Relaxed structures from a DFT study of interstitial H in amorphous In-Zn oxide (In:Zn = 1:1)

They can include metastable forms and reference structures, such as a clean host or a free molecule. Learned potentials proposed many of the starting structures, and made any amorphous part.

A periodic cell (In36O90Zn36), relaxed in r2SCAN:
162
Lattice="12.8171 0 0 0 12.8171 0 0 0 12.8171" pbc="T T T"
O 0.056 1.145 0.15
O 6.542 0.783 0.196
In 8.015 2.394 0.227
O 1.261 5.985 0.157
Zn 6.822 7.248 0.199
In 2.036 2.153 0.327
O 11.256 6.07 0.265
O 12.637 8.869 0.358
O 9.857 3.365 0.643
O 4.431 10.205 0.611
O 4.112 2.517 0.721
Zn 11.434 10.238 0.928
O 0.982 11.327 0.857
In 5.428 4.46 1.011
O 7.459 8.965 0.991
Zn 12.793 7.045 1.134
O 2.671 7.93 1.217
In 3.104 11.783 1.23
In 6.343 10.847 1.343
Zn 2.491 5.007 1.398
O 6.967 5.797 1.351
Zn 9.456 12.589 1.549
Zn 1.268 9.371 1.605
O 1.267 3.552 1.743
In 10.038 5.081 1.735
O 6.727 2.951 1.971
O 11.226 11.899 2.018
In 0.216 0.172 2.153
In 5.263 1.479 2.152
O 2.272 0.669 2.302
O 8.211 11.227 2.304
O 5.021 12.26 2.327
O 4.092 5.205 2.447
O 9.348 6.978 2.501
In 3.995 8.742 2.456
In 8.711 9.031 2.649
O 10.788 9.282 2.787
O 2.606 10.287 2.79
O 8.852 1.203 2.907
O 0.388 7.822 2.856
Zn 7.657 6.001 3.149
O 11.567 5.156 3.24
O 5.651 9.664 3.236
O 8.823 4.423 3.445
O 12.296 1.688 3.566
Zn 7.826 2.778 3.579
In 0.402 3.744 3.609
In 11.36 7.327 3.725
O 4.415 2.087 3.939
Zn 8.152 12.461 3.869
Zn 10.415 1.458 4.044
In 11.302 10.912 3.953
Zn 4.98 11.389 4.139
O 0.344 11.848 4.15
Zn 2.918 0.923 4.186
Zn 1.58 7.344 4.309
In 4.112 5.479 4.438
O 3.605 7.589 4.403
O 6.314 6.389 4.516
Zn 1.959 10.803 4.549
O 1.95 5.16 4.555
Zn 6.183 8.302 4.565
O 8.127 9.026 4.666
O 9.969 12.346 4.722
O 6.662 12.039 4.982
In 10.167 4.778 5.063
O 3.439 11.977 5.132
Zn 0.12 0.638 5.242
O 10.064 6.839 5.245
O 7.109 2.2 5.316
O 12.412 3.914 5.549
O 12.806 7.026 5.536
O 1.655 9.196 5.543
O 1.736 1.603 5.588
Zn 5.188 2.564 5.598
O 10.108 2.679 5.554
O 11.157 9.948 5.832
Zn 7.202 10.403 5.787
O 5.545 9.37 6.112
O 4.905 4.453 6.162
Zn 6.82 0.489 6.439
In 9.438 8.476 6.361
O 8.447 4.815 6.494
In 0.91 5.31 6.463
In 3.461 8.438 6.463
In 6.752 5.931 6.58
In 12.745 8.784 6.687
In 10.159 11.903 6.754
O 11.839 0.461 6.887
In 8.42 2.794 6.858
O 4.991 1.014 6.994
In 11.672 2.712 7.119
O 8.59 10.426 7.104
Zn 3.719 11.992 7.081
O 5.01 6.949 7.332
O 8.591 0.502 7.359
O 2.323 6.69 7.37
O 7.799 7.637 7.448
In 2.226 1.859 7.551
O 3.394 10.147 7.716
O 10.957 8.11 7.845
Zn 6.028 8.681 7.837
O 2.177 3.923 7.868
O 12.251 4.755 8.032
In 3.908 5.194 7.99
O 10.026 2.869 8.397
O 2.799 0.172 8.544
O 0.325 1.984 8.589
O 7.173 2.476 8.585
O 0.708 8.858 8.624
Zn 5.276 1.822 8.721
O 10.817 11.304 8.716
Zn 8.529 10.94 8.941
In 12.293 0.036 9.043
In 11.655 6.539 9.027
Zn 1.868 7.171 9.275
In 8.925 1.338 9.396
O 4.738 3.648 9.375
O 6.749 5.806 9.419
Zn 10.952 9.478 9.358
In 2.124 10.222 9.389
In 8.201 7.332 9.525
In 0.711 3.825 9.627
O 6.096 8.689 9.712
O 9.845 5.923 9.914
O 8.965 9.316 9.86
Zn 10.103 4.017 10.018
O 3.524 6.118 9.951
In 6.865 3.894 10.117
Zn 5.294 6.919 10.129
O 0.543 5.941 10.163
O 0.678 11.621 10.214
O 8.278 12.343 10.212
Zn 3.451 0.011 10.426
O 5.252 0.849 10.425
O 10.896 0.814 10.432
O 3.698 10.926 10.51
O 11.449 8.08 10.628
O 8.69 2.899 10.875
Zn 3.581 4.229 10.888
O 2.142 8.455 10.874
O 11.809 3.7 11.036
O 1.989 3.169 11.185
Zn 6.684 12.601 11.319
Zn 0.304 8.539 11.369
In 4.998 9.669 11.389
Zn 9.95 12.22 11.41
Zn 10.227 6.912 11.72
O 8.343 7.414 11.708
In 8.432 9.526 11.91
Zn 5.12 1.9 12.027
Zn 12.7 5.14 11.992
O 5.135 7.65 12.02
O 6.727 10.777 11.968
Zn 0.893 12.295 11.989
O 6.329 3.516 12.074
In 3.047 7.025 12.201
O 2.748 0.281 12.26
In 11.12 2.102 12.26
O 10.079 10.634 12.417
O 3.839 5.113 12.582
O 9.498 0.788 12.765
